Relaxed surfaces of P4Li24Zn7Cu (P3m1)

Miller indices refer to the conventional cell with roughly a = 8.5 Å, c = 8.0 Å. A slab's termination, or an adsorbate's site, needn't be the most stable one. Unless it was free, the lattice is the bulk crystal's, which may come from another functional.

A (0001) slab (2 Cu, 48 Li, 8 P and 14 Zn atoms), relaxed in r2SCAN with the first 36 atoms held:
72
Lattice="8.4979 0 0 -4.2489 7.3594 0 0 0 30.0727" pbc="T T F"
Li 0 2.459 11.926
Li 4.249 2.453 11.886
Li -2.119 6.13 11.926
Li 2.119 6.13 11.926
Li 2.127 1.228 12.546
Li 6.37 1.228 12.546
Li 0 4.906 12.525
Li 4.249 4.903 12.546
P 0 0 13.485
P 4.249 0.002 13.478
P 2.126 3.679 13.478
P 6.372 3.679 13.478
Li 0 2.457 14.416
Li 4.249 2.453 14.386
Li -2.121 6.131 14.416
Li 2.121 6.131 14.416
Li 2.135 1.233 15.036
Li 6.363 1.233 15.036
Li 4.249 4.894 15.036
Li 0 4.906 15.073
Li 0 0 16.124
Li -2.122 3.681 16.12
Li 2.122 3.681 16.12
Li 0 7.356 16.12
Zn 0 2.496 17.248
Zn 4.249 2.453 17.219
Zn -2.087 6.111 17.248
Zn 2.087 6.111 17.248
Zn 2.122 1.225 17.689
Zn 6.376 1.225 17.689
Cu 0 4.906 17.671
Zn 4.249 4.91 17.689
Li 0 0 18.819
Li -2.096 3.696 18.796
Li 2.096 3.696 18.796
Li 0 7.326 18.796
Li 2.038 1.176 7.295
Li -0.083 4.858 7.375
Li 6.099 3.521 8.115
Li 3.966 7.196 8.145
Li 4.491 0.135 8.233
Li 2.363 3.821 8.233
Zn 0.025 2.515 9.14
Zn -2.058 6.123 9.14
Zn 4.202 2.426 9.382
Zn 2.044 6.087 9.415
Zn 6.401 1.246 9.699
Zn 4.28 4.92 9.699
Zn 2.088 1.206 9.786
Cu -0.024 4.892 9.787
Li 8.497 -0.001 10.825
Li -2.093 3.698 10.792
Li 2.092 3.687 10.86
Li -0.009 7.328 10.86
Li 3.484 2.012 19.928
Li 2.244 6.202 19.944
Li 0.351 2.167 20.113
Li -2.197 6.58 20.113
Li 6.195 1.464 20.303
Li 4.366 4.633 20.303
Li -0.04 4.883 20.461
P 4.304 0.083 21.461
P 2.223 3.686 21.461
P 4.149 7.301 21.502
P -2.11 3.688 21.72
Li 2.012 1.162 21.991
Li 4.29 2.477 22.265
Li 1.864 5.983 22.318
Li 6.606 1.244 22.595
Li 0.119 3.169 22.57
Li 4.38 5.099 22.595
Li -1.445 5.878 22.57

A (0001) slab (2 Cu, 48 Li, 8 P and 14 Zn atoms), relaxed in r2SCAN with the first 32 atoms held:
72
Lattice="8.4979 0 0 -4.2489 7.3594 0 0 0 29.0255" pbc="T T F"
Li 0 4.906 11.441
Li 2.127 1.228 11.462
Li 6.37 1.228 11.462
Li 4.249 4.903 11.462
P 0 0 12.401
P 4.249 0.002 12.394
P 2.126 3.679 12.394
P 6.372 3.679 12.394
Li 0 2.457 13.332
Li 4.249 2.453 13.302
Li -2.121 6.131 13.332
Li 2.121 6.131 13.332
Li 2.135 1.233 13.952
Li 6.363 1.233 13.952
Li 0 4.906 13.989
Li 4.249 4.894 13.952
Li 0 0 15.04
Li -2.122 3.681 15.036
Li 2.122 3.681 15.036
Li 0 7.356 15.036
Zn 4.249 2.453 16.135
Zn 0 2.496 16.164
Zn -2.087 6.111 16.164
Zn 2.087 6.111 16.164
Zn 2.122 1.225 16.605
Zn 6.376 1.225 16.605
Cu 0 4.906 16.587
Zn 4.249 4.91 16.605
Li 0 0 17.735
Li -2.096 3.696 17.712
Li 2.096 3.696 17.712
Li 0 7.326 17.712
Li 0 0 6.923
Li -2.08 3.705 6.91
Li 2.08 3.705 6.91
Li 0 7.308 6.91
Zn 0 2.503 8.231
Zn 4.249 2.453 8.161
Zn -2.081 6.108 8.231
Zn 2.081 6.108 8.231
Zn 2.122 1.225 8.525
Zn 6.376 1.225 8.525
Zn 4.249 4.91 8.525
Cu 0 4.906 8.628
Li 0 0 9.737
Li -2.105 3.691 9.709
Li 2.105 3.691 9.709
Li 0 7.337 9.709
Li 4.249 2.453 10.813
Li 0 2.473 10.859
Li -2.107 6.123 10.859
Li 2.107 6.123 10.859
Li 0 2.434 18.634
Li 4.249 2.453 18.585
Li -2.141 6.142 18.634
Li 2.141 6.142 18.634
Li 2.134 1.232 19.544
Li 6.364 1.232 19.544
Li 0 4.906 19.481
Li 4.249 4.896 19.544
P 0 0 20.55
P 4.249 0 20.595
P -2.124 3.68 20.595
P 2.124 3.68 20.595
Li 0 2.446 21.117
Li 4.249 2.453 21.077
Li -2.131 6.136 21.117
Li 2.131 6.136 21.117
Li 0 4.906 22.034
Li 2.141 1.236 22.088
Li 6.357 1.236 22.088
Li 4.249 4.887 22.088

A (02-21) slab (4 Cu, 96 Li, 16 P and 28 Zn atoms), relaxed in r2SCAN with the first 56 atoms held:
144
Lattice="8.4979 0 0 -4.2489 17.5503 0 0 0 27.3282" pbc="T T F"
Li 2.121 5.506 11.273
Li 6.377 5.506 11.273
Li 0 14.279 11.279
Li 4.249 14.252 11.262
Zn 2.127 0.216 11.533
Zn 6.37 0.216 11.533
Cu 0 8.974 11.526
Zn 4.249 8.989 11.537
P 0 4.138 11.997
P 4.249 4.146 11.998
P -2.126 12.915 11.994
P 2.126 12.915 11.994
Zn 2.087 8.085 12.443
Zn 6.411 8.085 12.443
Zn 0 16.833 12.502
Zn 4.249 16.825 12.451
Li 2.122 2.777 12.719
Li 6.376 2.777 12.719
Li 0 11.535 12.709
Li 4.249 11.555 12.715
Li 0 6.539 13.101
Li 4.249 6.541 13.105
Li -2.122 15.312 13.105
Li 2.122 15.312 13.105
Li 0 1.665 13.555
Li 4.249 1.698 13.577
Li -2.119 10.478 13.568
Li 2.119 10.478 13.568
Li 2.114 5.037 13.768
Li 6.384 5.037 13.768
Li 0 13.848 13.778
Li 4.249 13.82 13.751
Li 2.153 0.185 14.24
Li 6.345 0.185 14.24
Li 0 8.98 14.195
Li 4.249 8.988 14.235
Li 0 3.934 14.603
Li 4.249 3.96 14.619
Li -2.121 12.738 14.614
Li 2.121 12.738 14.614
Zn 2.127 7.448 14.873
Zn 6.37 7.448 14.873
Cu 0 16.206 14.867
Zn 4.249 16.221 14.878
P 2.123 2.597 15.335
P 6.375 2.597 15.335
P 0 11.37 15.338
P 4.249 11.378 15.339
Zn 0 6.507 15.791
Zn 4.249 6.515 15.842
Zn -2.087 15.317 15.784
Zn 2.087 15.317 15.784
Li 4.249 1.217 16.05
Li 0 1.237 16.055
Li -2.122 10.01 16.06
Li 2.122 10.01 16.06
Li -0.018 0.25 6.902
Li 1.912 3.149 7.413
Li 6.591 3.145 7.413
Li 0.001 5.383 7.375
Li 0.01 16.886 7.376
Li -1.602 7.976 7.468
Li 1.609 7.976 7.467
Li 0.005 12.249 7.459
Li 4.25 12.186 7.502
Li -2.276 15.419 7.823
Li 2.279 15.403 7.818
Li 4.253 4.516 7.927
Li 4.252 7.146 7.919
Zn 4.251 1.826 8.264
Zn -2.08 10.535 8.278
Zn 2.086 10.535 8.277
Cu 0.005 1.902 8.542
P 2.14 5.698 8.582
P 6.362 5.698 8.586
P 0.002 14.53 8.692
P 4.252 14.37 8.811
Zn 2.119 0.766 8.96
Zn 6.384 0.765 8.955
Zn 4.251 9.628 8.991
Zn 0.004 9.537 9.129
Li -2.114 13.113 9.166
Li 2.12 13.109 9.176
Li 0.002 4.249 9.552
Li 4.25 16.795 9.669
Li 0.003 6.795 9.846
Li 2.314 8.027 9.88
Li 6.188 8.027 9.88
Li 0 16.814 9.857
Li 2.556 3.415 9.979
Li 5.945 3.413 9.98
Li 4.249 5.992 10.176
Li -0.001 12.082 10.192
Li 4.256 12.074 10.195
Li -2.137 15.285 10.373
Li 2.137 15.287 10.37
Li -2.089 10.539 10.934
Li 2.092 10.54 10.931
Li 4.25 1.699 10.958
Li -0.002 1.818 10.952
Li 6.368 4.894 16.424
Li 2.138 5.045 16.364
Li 4.243 13.676 16.427
Li 0.009 13.832 16.377
Li 2.129 0.704 17.15
Li -0.001 9.465 17.158
Li 0.527 3.28 17.332
Li 3.791 3.305 17.338
Li -1.593 12.043 17.362
Li 1.614 12.048 17.361
Li -0.15 16.258 17.427
Li 6.37 0.018 17.512
Li 1.963 7.474 17.46
Li 6.53 7.453 17.453
Li 4.248 8.74 17.547
Li 4.411 16.235 17.456
Li 6.389 2.583 17.817
Li 4.258 11.335 17.814
Cu 4.231 5.919 18.22
Zn 2.108 14.708 18.25
Zn 0.022 5.858 18.271
Zn -2.085 14.65 18.282
P 4.229 1.035 18.758
P 0.004 1.056 18.761
P -2.116 9.814 18.764
P 2.111 9.804 18.76
Zn 2.184 4.955 19.04
Zn 6.318 5.08 19.047
Zn 0.019 13.684 19.104
Zn 4.256 13.83 19.098
Li 2.131 2.203 19.408
Li -0.015 8.294 19.423
Li -2.144 17.111 19.408
Li 0.007 10.937 19.451
Li 2.683 7.483 19.846
Li 5.773 7.542 19.85
Li -0.174 3.576 19.884
Li 4.391 3.625 19.917
Li -2.277 12.306 19.914
Li 2.281 12.345 19.923
Li 0.485 16.282 19.86
Li 3.689 16.34 19.873
Li 6.349 1.359 19.978
Li 4.236 10.132 19.983

A (10-10) slab (2 Cu, 48 Li, 8 P and 14 Zn atoms), relaxed in r2SCAN with the first 30 atoms held:
72
Lattice="7.9664 0 0 0 8.4979 0 0 0 28.8621" pbc="T T F"
Li 2.634 2.122 11.976
Li 5.31 2.096 11.961
P 7.959 2.126 11.979
Li 2.634 6.376 11.976
Li 5.31 6.402 11.961
P 7.959 6.372 11.979
Li 0.93 0 13.201
Zn 3.762 0 13.161
Li 6.406 0 13.198
Li 0.9 4.249 13.205
Zn 3.734 4.249 13.205
Li 6.366 4.249 13.205
Li 1.551 2.135 14.425
Zn 4.203 2.122 14.433
Li 7.026 2.127 14.429
Li 1.551 6.363 14.425
Zn 4.203 6.376 14.433
Li 7.026 6.37 14.429
P -0.001 0 15.658
Li 2.638 0 15.658
Li 5.334 0 15.658
Li 2.634 4.249 15.661
Li 5.31 4.249 15.691
P 7.959 4.249 15.655
Li 0.93 2.128 16.886
Li 6.406 2.13 16.887
Zn 3.762 2.162 16.906
Zn 3.762 6.336 16.906
Li 0.93 6.37 16.886
Li 6.406 6.368 16.887
Li 7.033 2.134 7.007
Li 0.035 6.388 7.118
Zn 4.185 2.174 7.276
Li 2.579 4.533 8.126
Li 2.581 8.257 8.137
Li 1.391 2.135 8.205
Li 5.506 0.006 8.341
Li 5.527 4.291 8.29
P 0.033 0.009 8.366
P 0.04 4.264 8.365
Zn 3.998 6.419 9.521
Li 6.726 6.386 9.452
Zn 3.823 2.074 9.614
Li 7.012 2.136 9.568
Li 1.166 6.374 9.665
Li 1.447 0.436 10.492
Li 1.427 3.799 10.489
Zn 4.138 4.276 10.706
Cu 4.13 8.475 10.735
Li 6.992 4.326 10.791
Li 6.964 8.442 10.786
Li 1.356 4.226 17.968
Zn 4.132 0.037 18.141
Li 7.015 0.03 18.086
Cu 4.066 4.247 18.095
Li 6.826 4.228 18.321
Li 1.392 0.027 18.762
Li 2.575 6.283 19.204
Li 5.293 6.412 19.22
P 7.958 2.153 19.268
Li 2.658 2.251 19.251
P 7.9 6.335 19.351
Li 5.403 2.193 19.528
Li 1.025 4.198 20.394
Zn 3.777 4.283 20.501
Zn 3.637 0.119 20.595
Li 6.545 8.307 20.637
Li 6.387 4.89 20.987
Li 1.281 1.484 21.26
Li 1.429 6.902 21.358
Zn 4.15 6.465 21.592
Li 4.14 2.216 22.183

A (20-21) slab (4 Cu, 96 Li, 16 P and 28 Zn atoms), relaxed in r2SCAN with the first 56 atoms held:
144
Lattice="8.4979 0 0 4.2489 17.5503 0 0 0 27.1833" pbc="T T F"
Zn 4.249 8.609 11.238
Zn 8.498 8.564 11.265
Zn 6.336 17.356 11.297
Zn 10.66 17.356 11.297
Li 2.114 6.071 11.458
Li 6.384 6.071 11.458
Li 8.498 14.838 11.475
Li 4.249 14.877 11.479
P 4.249 4.146 11.927
P 8.498 4.14 11.922
P 6.375 12.914 11.925
P 10.62 12.914 11.925
Li 2.119 2.214 12.389
Li 6.379 2.214 12.389
Li 4.249 10.993 12.38
Li 8.498 10.954 12.369
Zn 2.127 8.476 12.577
Zn 6.37 8.476 12.577
Cu 4.249 17.235 12.568
Zn 8.498 17.253 12.573
Li 4.249 6.541 13.033
Li 8.498 6.537 13.034
Li 6.371 15.314 13.03
Li 10.625 15.314 13.03
Li 2.121 4.476 13.432
Li 6.377 4.476 13.432
Li 8.498 13.224 13.418
Li 4.249 13.253 13.427
Li 8.498 2.245 13.751
Li 4.249 2.262 13.763
Li 6.376 11.04 13.758
Li 10.619 11.04 13.758
Li 2.096 0.198 14.139
Li 6.402 0.198 14.139
Li 4.249 8.988 14.163
Li 8.498 8.953 14.183
Zn 2.087 7.038 14.638
Zn 6.411 7.038 14.638
Zn 4.249 15.841 14.579
Zn 8.498 15.796 14.606
Li 4.249 4.52 14.815
Li 8.498 4.558 14.82
Li 6.384 13.303 14.799
Li 10.612 13.303 14.799
P 2.126 2.596 15.265
P 6.372 2.596 15.265
P 4.249 11.378 15.267
P 8.498 11.372 15.262
Li 4.249 0.636 15.71
Li 8.498 0.675 15.721
Li 6.379 9.446 15.73
Li 10.617 9.446 15.73
Zn 4.249 6.935 15.913
Cu 8.498 6.916 15.909
Zn 6.37 15.708 15.918
Zn 10.625 15.708 15.918
Li 2.119 0.821 6.484
Li 6.379 0.821 6.484
Li 4.249 9.513 6.612
Li 8.498 9.556 6.564
Li 2.125 3.512 7.452
Li 6.373 3.512 7.452
Li 4.249 12.253 7.517
Li 8.498 12.27 7.51
Li 4.249 6.561 7.722
Li 8.498 6.579 7.729
Li 6.369 15.373 7.73
Li 10.627 15.373 7.73
Zn 4.249 1.598 7.927
Zn 8.498 1.608 7.916
Zn 6.333 10.381 8.014
Zn 10.663 10.381 8.014
P 2.125 5.582 8.752
P 6.373 5.582 8.752
P 4.249 14.372 8.755
P 8.498 14.368 8.761
Li 4.249 4.068 9.027
Li 8.498 4.062 9.024
Zn 2.122 1.118 9.119
Zn 6.376 1.118 9.119
Cu 4.249 9.946 9.137
Zn 8.498 9.905 9.138
Li 6.366 12.864 9.054
Li 10.63 12.864 9.054
Li 2.155 8 9.344
Li 6.343 8 9.344
Li 4.249 16.78 9.356
Li 8.498 16.774 9.361
Li 4.249 6.131 10.187
Li 8.498 6.126 10.174
Li 6.369 14.922 10.191
Li 10.627 14.922 10.191
Li 2.122 3.762 10.426
Li 6.376 3.762 10.426
Li 4.249 12.526 10.418
Li 8.498 12.54 10.435
Li 4.249 1.749 10.776
Li 8.498 1.718 10.787
Li 6.353 10.521 10.776
Li 10.643 10.521 10.776
Li 2.128 4.997 16.423
Li 6.37 4.997 16.423
Li 4.249 13.764 16.406
Li 8.498 13.757 16.408
Li 4.249 2.95 16.762
Li 8.498 2.98 16.762
Li 6.347 11.746 16.767
Li 10.649 11.746 16.767
Li 2.129 0.604 17.009
Li 6.369 0.604 17.009
Li 8.498 9.282 17.004
Li 4.249 9.414 17
Li 2.123 7.512 17.809
Li 6.374 7.512 17.809
Li 4.249 16.299 17.827
Li 8.498 16.265 17.889
Zn 8.498 5.673 18.033
Zn 4.249 5.623 18.085
Li 8.498 11.409 18.066
Zn 6.367 14.362 18.065
Zn 10.628 14.362 18.065
Li 2.125 2.661 18.171
Li 6.373 2.661 18.171
Li 4.249 11.431 18.266
P 4.249 1.138 18.45
P 8.498 1.16 18.433
P 6.37 9.913 18.434
P 10.625 9.913 18.434
Cu 8.498 13.83 19.071
Zn 2.112 5.133 19.261
Zn 6.386 5.133 19.261
Zn 4.249 13.953 19.297
Li 4.249 8.847 19.432
Li 2.098 0.159 19.473
Li 6.399 0.159 19.473
Li 8.498 8.928 19.468
Li 4.249 3.223 19.729
Li 8.498 3.235 19.734
Li 6.469 12.015 19.689
Li 10.527 12.015 19.689
Li 6.605 14.708 20.615
Li 10.391 14.708 20.615
Li 4.249 5.903 20.712
Li 8.498 5.924 20.698
